Relaxed structures: Ta4Nb3

Biaxial strain was applied to Ta4Nb3 in the (0001) plane. Positive strain is tensile. The atoms and the rest of the lattice relaxed, so that the only stress is the imposed one.

Ta4Nb3 (P6/mmm), relaxed in AM05 (VASP):
{"group": "P6/mmm", "cell": {"a": 5.193, "c": 5.435}, "sites": [["Nb", "3g", 0, 0.5, 0.5], ["Ta", "2c", "1/3", "2/3", 0], ["Ta", "2e", 0, 0, 0.2352]]}

Ta4Nb3 (P6/mmm), -1.2% biaxial strain in the (0001) plane, relaxed in r2SCAN (our DFT code):
{"group": "P6/mmm", "cell": {"a": 5.149, "c": 5.544}, "sites": [["Nb", "3g", 0, 0.5, 0.5], ["Ta", "2c", "1/3", "2/3", 0], ["Ta", "2e", 0, 0, 0.233]]}

Ta4Nb3 (P6/mmm), -1.2% biaxial strain in the (0001) plane, relaxed in PBEsol (our DFT code):
{"group": "P6/mmm", "cell": {"a": 5.108, "c": 5.507}, "sites": [["Nb", "3g", 0, 0.5, 0.5], ["Ta", "2c", "1/3", "2/3", 0], ["Ta", "2e", 0, 0, 0.2329]]}

Ta4Nb3 (P6/mmm), -1.2% biaxial strain in the (0001) plane, relaxed in AM05 (VASP):
{"group": "P6/mmm", "cell": {"a": 5.131, "c": 5.492}, "sites": [["Nb", "3g", 0, 0.5, 0.5], ["Ta", "2c", "1/3", "2/3", 0], ["Ta", "2e", 0, 0, 0.2333]]}

Ta4Nb3 (P6/mmm), -1.2% biaxial strain in the (0001) plane, relaxed in r2SCAN-L (VASP):
{"group": "P6/mmm", "cell": {"a": 5.169, "c": 5.544}, "sites": [["Nb", "3g", 0, 0.5, 0.5], ["Ta", "2c", "1/3", "2/3", 0], ["Ta", "2e", 0, 0, 0.234]]}

Ta4Nb3 (P6/mmm), -1.2% biaxial strain in the (0001) plane, relaxed in HSE06 (our DFT code):
{"group": "P6/mmm", "cell": {"a": 5.157, "c": 5.511}, "sites": [["Nb", "3g", 0, 0.5, 0.5], ["Ta", "2c", "1/3", "2/3", 0], ["Ta", "2e", 0, 0, 0.2341]]}

Ta4Nb3 (P6/mmm), -2.4% biaxial strain in the (0001) plane, relaxed in r2SCAN (our DFT code):
{"group": "P6/mmm", "cell": {"a": 5.086, "c": 5.593}, "sites": [["Nb", "3g", 0, 0.5, 0.5], ["Ta", "2c", "1/3", "2/3", 0], ["Ta", "2e", 0, 0, 0.2315]]}

Ta4Nb3 (P6/mmm), -2.4% biaxial strain in the (0001) plane, relaxed in PBEsol (our DFT code):
{"group": "P6/mmm", "cell": {"a": 5.046, "c": 5.554}, "sites": [["Nb", "3g", 0, 0.5, 0.5], ["Ta", "2c", "1/3", "2/3", 0], ["Ta", "2e", 0, 0, 0.2315]]}

Ta4Nb3 (P6/mmm), -2.4% biaxial strain in the (0001) plane, relaxed in AM05 (VASP):
{"group": "P6/mmm", "cell": {"a": 5.069, "c": 5.539}, "sites": [["Nb", "3g", 0, 0.5, 0.5], ["Ta", "2c", "1/3", "2/3", 0], ["Ta", "2e", 0, 0, 0.2317]]}

Ta4Nb3 (P6/mmm), -2.4% biaxial strain in the (0001) plane, relaxed in r2SCAN-L (VASP):
{"group": "P6/mmm", "cell": {"a": 5.106, "c": 5.594}, "sites": [["Nb", "3g", 0, 0.5, 0.5], ["Ta", "2c", "1/3", "2/3", 0], ["Ta", "2e", 0, 0, 0.2324]]}

Ta4Nb3 (P6/mmm), -2.4% biaxial strain in the (0001) plane, relaxed in HSE06 (our DFT code):
{"group": "P6/mmm", "cell": {"a": 5.094, "c": 5.57}, "sites": [["Nb", "3g", 0, 0.5, 0.5], ["Ta", "2c", "1/3", "2/3", 0], ["Ta", "2e", 0, 0, 0.2328]]}

Ta4Nb3 (P6/mmm), -3.6% biaxial strain in the (0001) plane, relaxed in r2SCAN (our DFT code):
{"group": "P6/mmm", "cell": {"a": 5.024, "c": 5.639}, "sites": [["Nb", "3g", 0, 0.5, 0.5], ["Ta", "2c", "1/3", "2/3", 0], ["Ta", "2e", 0, 0, 0.2302]]}

Ta4Nb3 (P6/mmm), -3.6% biaxial strain in the (0001) plane, relaxed in PBEsol (our DFT code):
{"group": "P6/mmm", "cell": {"a": 4.984, "c": 5.601}, "sites": [["Nb", "3g", 0, 0.5, 0.5], ["Ta", "2c", "1/3", "2/3", 0], ["Ta", "2e", 0, 0, 0.2304]]}

Ta4Nb3 (P6/mmm), -3.6% biaxial strain in the (0001) plane, relaxed in AM05 (VASP):
{"group": "P6/mmm", "cell": {"a": 5.006, "c": 5.585}, "sites": [["Nb", "3g", 0, 0.5, 0.5], ["Ta", "2c", "1/3", "2/3", 0], ["Ta", "2e", 0, 0, 0.2303]]}

Ta4Nb3 (P6/mmm), -3.6% biaxial strain in the (0001) plane, relaxed in r2SCAN-L (VASP):
{"group": "P6/mmm", "cell": {"a": 5.043, "c": 5.641}, "sites": [["Nb", "3g", 0, 0.5, 0.5], ["Ta", "2c", "1/3", "2/3", 0], ["Ta", "2e", 0, 0, 0.2311]]}

Ta4Nb3 (P6/mmm), -3.6% biaxial strain in the (0001) plane, relaxed in HSE06 (our DFT code):
{"group": "P6/mmm", "cell": {"a": 5.031, "c": 5.622}, "sites": [["Nb", "3g", 0, 0.5, 0.5], ["Ta", "2c", "1/3", "2/3", 0], ["Ta", "2e", 0, 0, 0.2316]]}

Ta4Nb3 (P6/mmm), -3.6% biaxial strain in the (0001) plane, other dimensions held, relaxed in r2SCAN (our DFT code):
{"group": "P6/mmm", "cell": {"a": 5.024, "c": 5.488}, "sites": [["Nb", "3g", 0, 0.5, 0.5], ["Ta", "2c", "1/3", "2/3", 0], ["Ta", "2e", 0, 0, 0.231]]}

Ta4Nb3 (P6/mmm), -3.6% biaxial strain in the (0001) plane, other dimensions held, relaxed in PBEsol (our DFT code):
{"group": "P6/mmm", "cell": {"a": 4.984, "c": 5.455}, "sites": [["Nb", "3g", 0, 0.5, 0.5], ["Ta", "2c", "1/3", "2/3", 0], ["Ta", "2e", 0, 0, 0.2311]]}

Ta4Nb3 (P6/mmm), -3.6% biaxial strain in the (0001) plane, other dimensions held, relaxed in AM05 (VASP):
{"group": "P6/mmm", "cell": {"a": 5.006, "c": 5.435}, "sites": [["Nb", "3g", 0, 0.5, 0.5], ["Ta", "2c", "1/3", "2/3", 0], ["Ta", "2e", 0, 0, 0.2312]]}

Ta4Nb3 (P6/mmm), -3.6% biaxial strain in the (0001) plane, other dimensions held, relaxed in r2SCAN-L (VASP):
{"group": "P6/mmm", "cell": {"a": 5.043, "c": 5.486}, "sites": [["Nb", "3g", 0, 0.5, 0.5], ["Ta", "2c", "1/3", "2/3", 0], ["Ta", "2e", 0, 0, 0.232]]}

Ta4Nb3 (P6/mmm), -3.6% biaxial strain in the (0001) plane, other dimensions held, relaxed in HSE06 (our DFT code):
{"group": "P6/mmm", "cell": {"a": 5.031, "c": 5.453}, "sites": [["Nb", "3g", 0, 0.5, 0.5], ["Ta", "2c", "1/3", "2/3", 0], ["Ta", "2e", 0, 0, 0.2323]]}
